Relaxed structures from a DFT study of these cases:
- an antiparallel bilayer of HfSe2 in AbC AcB stacking; under a vertical pressure of 2 GPa, sites lettered from the bottom, anions in capitals
- an antiparallel bilayer of HfSe2 midway between AbC AcB and AbC BaC stacking; under a vertical pressure of 2 GPa, sites lettered from the bottom, anions in capitals
- an antiparallel bilayer of HfSe2 in AbC CbA stacking; under a vertical pressure of 2 GPa, sites lettered from the bottom, anions in capitals
- an antiparallel bilayer of HfSe2 sliding from AbC AcB to AbC BaC stacking; under a vertical pressure of 2 GPa, sites lettered from the bottom, anions in capitals
- an antiparallel bilayer of HfSe2 with its upper layer shifted 1/6 of the cell's long diagonal from AbC CbA stacking; under a vertical pressure of 2 GPa, sites lettered from the bottom, anions in capitals
- an antiparallel bilayer of HfSe2 with its upper layer shifted 5/12 of the cell's long diagonal from AbC CbA stacking; under a vertical pressure of 2 GPa, sites lettered from the bottom, anions in capitals

They can include metastable forms, forms that only their symmetry keeps from distorting, and reference structures, such as a clean host or a free molecule. Many lattices were held, and may come from another functional.

A free-standing sheet (2 Hf and 4 Se atoms), relaxed in r2SCAN+rVV10 under a vertical pressure of 2 GPa:
6
Lattice="3.2462 -1.8742 0 3.2462 1.8742 0 0 0 24" pbc="T T F"
Se 0 0 7.188
Hf 2.164 0 8.734
Se 4.328 0 10.28
Se 4.328 0 13.72
Hf 2.164 0 15.266
Se 0 0 16.812

A free-standing sheet (2 Hf and 4 Se atoms), relaxed in r2SCAN+rVV10 with the layers' lateral shift held under a vertical pressure of 2 GPa:
6
Lattice="3.2462 -1.8742 0 3.2462 1.8742 0 0 0 24" pbc="T T F"
Se 0.002 0 7.295
Hf 2.169 0 8.841
Se 4.32 0 10.388
Se 5.419 0 13.612
Hf 3.24 0 15.159
Se 1.08 0 16.705

A free-standing sheet (2 Hf and 4 Se atoms), relaxed in r2SCAN+rVV10 under a vertical pressure of 2 GPa:
6
Lattice="3.2462 -1.8742 0 3.2462 1.8742 0 0 0 24" pbc="T T F"
Se 0 0 7.427
Hf 2.164 0 8.972
Se 4.328 0 10.521
Se 0 0 13.479
Hf 4.328 0 15.028
Se 2.164 0 16.573

A free-standing sheet (2 Hf and 4 Se atoms), relaxed in r2SCAN+rVV10 with the layers' lateral shift held under a vertical pressure of 2 GPa:
6
Lattice="3.2462 -1.8742 0 3.2462 1.8742 0 0 0 24" pbc="T T F"
Se 6.491 0 7.406
Hf 2.163 0 8.952
Se 4.33 0 10.501
Se 0.538 0 13.499
Hf 4.872 0 15.048
Se 2.705 0 16.593

A free-standing sheet (2 Hf and 4 Se atoms), relaxed in r2SCAN+rVV10 with the layers' lateral shift held under a vertical pressure of 2 GPa:
6
Lattice="3.2462 -1.8742 0 3.2462 1.8742 0 0 0 24" pbc="T T F"
Se 0 0 7.387
Hf 2.165 0 8.932
Se 4.328 0 10.481
Se 1.082 0 13.519
Hf 5.411 0 15.068
Se 3.246 0 16.613

A free-standing sheet (2 Hf and 4 Se atoms), relaxed in rev-vdW-DF2 under a vertical pressure of 2 GPa:
6
Lattice="3.2338 -1.867 0 3.2338 1.867 0 0 0 24" pbc="T T F"
Se 0 0 7.178
Hf 2.156 0 8.748
Se 4.312 0 10.317
Se 4.312 0 13.683
Hf 2.156 0 15.252
Se 0 0 16.822

A free-standing sheet (2 Hf and 4 Se atoms), relaxed in rev-vdW-DF2 with the layers' lateral shift held under a vertical pressure of 2 GPa:
6
Lattice="3.2338 -1.867 0 3.2338 1.867 0 0 0 24" pbc="T T F"
Se 0.002 0 7.284
Hf 2.162 0 8.854
Se 4.304 0 10.424
Se 5.399 0 13.576
Hf 3.226 0 15.147
Se 1.077 0 16.716

A free-standing sheet (2 Hf and 4 Se atoms), relaxed in rev-vdW-DF2 under a vertical pressure of 2 GPa:
6
Lattice="3.2338 -1.867 0 3.2338 1.867 0 0 0 24" pbc="T T F"
Se 0 0 7.415
Hf 2.156 0 8.984
Se 4.312 0 10.557
Se 0 0 13.443
Hf 4.312 0 15.017
Se 2.156 0 16.584

A free-standing sheet (2 Hf and 4 Se atoms), relaxed in rev-vdW-DF2 with the layers' lateral shift held under a vertical pressure of 2 GPa:
6
Lattice="3.2338 -1.867 0 3.2338 1.867 0 0 0 24" pbc="T T F"
Se 6.466 0 7.394
Hf 2.156 0 8.963
Se 4.314 0 10.536
Se 0.535 0 13.464
Hf 4.855 0 15.038
Se 2.695 0 16.605

A free-standing sheet (2 Hf and 4 Se atoms), relaxed in rev-vdW-DF2 with the layers' lateral shift held under a vertical pressure of 2 GPa:
6
Lattice="3.2338 -1.867 0 3.2338 1.867 0 0 0 24" pbc="T T F"
Se 6.466 0 7.378
Hf 2.158 0 8.946
Se 4.31 0 10.519
Se 1.077 0 13.481
Hf 5.392 0 15.054
Se 3.233 0 16.622

A free-standing sheet (1 Hf and 2 Se atoms), relaxed in rev-vdW-DF2:
3
Lattice="3.2338 -1.867 0 3.2338 1.867 0 0 0 24" pbc="T T F"
Se 0 0 10.418
Hf 2.156 0 12
Se 4.312 0 13.582

A free-standing sheet (1 Hf and 2 Se atoms), relaxed in rev-vdW-DF2:
3
Lattice="3.2564 -1.867 0 3.2564 1.867 0 0 0 18" pbc="T T F"
Se 0.003 0 7.424
Hf 2.171 0 9
Se 4.339 0 10.576

A free-standing sheet (2 Hf and 4 Se atoms), relaxed in optB86b-vdW under a vertical pressure of 2 GPa:
6
Lattice="3.229 -1.8642 0 3.229 1.8642 0 0 0 24" pbc="T T F"
Se 0 0 7.173
Hf 2.153 0 8.745
Se 4.305 0 10.316
Se 4.305 0 13.684
Hf 2.153 0 15.255
Se 0 0 16.827

A free-standing sheet (2 Hf and 4 Se atoms), relaxed in optB86b-vdW with the layers' lateral shift held under a vertical pressure of 2 GPa:
6
Lattice="3.229 -1.8642 0 3.229 1.8642 0 0 0 24" pbc="T T F"
Se 0.002 0 7.279
Hf 2.159 0 8.85
Se 4.297 0 10.422
Se 5.391 0 13.577
Hf 3.221 0 15.15
Se 1.075 0 16.721

A free-standing sheet (2 Hf and 4 Se atoms), relaxed in optB86b-vdW under a vertical pressure of 2 GPa:
6
Lattice="3.229 -1.8642 0 3.229 1.8642 0 0 0 24" pbc="T T F"
Se 0 0 7.409
Hf 2.153 0 8.98
Se 4.305 0 10.556
Se 0 0 13.444
Hf 4.305 0 15.02
Se 2.153 0 16.59

A free-standing sheet (2 Hf and 4 Se atoms), relaxed in optB86b-vdW with the layers' lateral shift held under a vertical pressure of 2 GPa:
6
Lattice="3.229 -1.8642 0 3.229 1.8642 0 0 0 24" pbc="T T F"
Se 6.456 0 7.388
Hf 2.153 0 8.96
Se 4.307 0 10.535
Se 0.534 0 13.465
Hf 4.848 0 15.041
Se 2.691 0 16.611

A free-standing sheet (2 Hf and 4 Se atoms), relaxed in optB86b-vdW with the layers' lateral shift held under a vertical pressure of 2 GPa:
6
Lattice="3.229 -1.8642 0 3.229 1.8642 0 0 0 24" pbc="T T F"
Se 6.457 0 7.372
Hf 2.155 0 8.942
Se 4.304 0 10.517
Se 1.075 0 13.483
Hf 5.384 0 15.058
Se 3.228 0 16.628

A free-standing sheet (1 Hf and 2 Se atoms), relaxed in optB86b-vdW:
3
Lattice="3.229 -1.8642 0 3.229 1.8642 0 0 0 24" pbc="T T F"
Se 0 0 10.416
Hf 2.153 0 12
Se 4.305 0 13.584

A free-standing sheet (1 Hf and 2 Se atoms), relaxed in optB86b-vdW:
3
Lattice="3.2516 -1.8642 0 3.2516 1.8642 0 0 0 18" pbc="T T F"
Se 0.003 0 7.422
Hf 2.168 0 9
Se 4.332 0 10.578

A free-standing sheet (2 Hf and 4 Se atoms), relaxed in LDA under a vertical pressure of 2 GPa:
6
Lattice="3.182 -1.8371 0 3.182 1.8371 0 0 0 24" pbc="T T F"
Se 0 0 7.259
Hf 2.121 0 8.814
Se 4.243 0 10.369
Se 4.243 0 13.631
Hf 2.121 0 15.186
Se 0 0 16.741

A free-standing sheet (2 Hf and 4 Se atoms), relaxed in LDA with the layers' lateral shift held under a vertical pressure of 2 GPa:
6
Lattice="3.182 -1.8371 0 3.182 1.8371 0 0 0 24" pbc="T T F"
Se 0.001 0 7.362
Hf 2.126 0 8.917
Se 4.237 0 10.474
Se 5.311 0 13.526
Hf 3.175 0 15.083
Se 1.06 0 16.638

A free-standing sheet (2 Hf and 4 Se atoms), relaxed in LDA under a vertical pressure of 2 GPa:
6
Lattice="3.182 -1.8371 0 3.182 1.8371 0 0 0 24" pbc="T T F"
Se 0 0 7.494
Hf 2.121 0 9.048
Se 4.243 0 10.609
Se 0 0 13.39
Hf 4.243 0 14.953
Se 2.121 0 16.505

A free-standing sheet (2 Hf and 4 Se atoms), relaxed in LDA with the layers' lateral shift held under a vertical pressure of 2 GPa:
6
Lattice="3.182 -1.8371 0 3.182 1.8371 0 0 0 24" pbc="T T F"
Se 6.362 0 7.472
Hf 2.122 0 9.026
Se 4.244 0 10.587
Se 0.527 0 13.412
Hf 4.777 0 14.975
Se 2.651 0 16.527

A free-standing sheet (2 Hf and 4 Se atoms), relaxed in LDA with the layers' lateral shift held under a vertical pressure of 2 GPa:
6
Lattice="3.182 -1.8371 0 3.182 1.8371 0 0 0 24" pbc="T T F"
Se 6.362 0 7.456
Hf 2.125 0 9.009
Se 4.241 0 10.57
Se 1.059 0 13.43
Hf 5.307 0 14.991
Se 3.18 0 16.544

A free-standing sheet (1 Hf and 2 Se atoms), relaxed in LDA:
3
Lattice="3.182 -1.8371 0 3.182 1.8371 0 0 0 24" pbc="T T F"
Se 0 0 10.434
Hf 2.121 0 12
Se 4.243 0 13.566

A free-standing sheet (1 Hf and 2 Se atoms), relaxed in LDA:
3
Lattice="3.2043 -1.8371 0 3.2043 1.8371 0 0 0 18" pbc="T T F"
Se 0.003 0 7.44
Hf 2.136 0 9
Se 4.269 0 10.56

A free-standing sheet (2 Hf and 4 Se atoms), relaxed in r2SCAN+rVV10 with the layers' lateral shift held under a vertical pressure of 2 GPa:
6
Lattice="3.2462 -1.8742 0 3.2462 1.8742 0 0 0 24" pbc="T T F"
Se 3.246 1.872 7.347
Hf 2.165 -0.004 8.893
Se 4.328 0.007 10.44
Se 1.081 0.462 13.56
Hf 5.411 0.473 15.107
Se 3.246 0.471 16.653
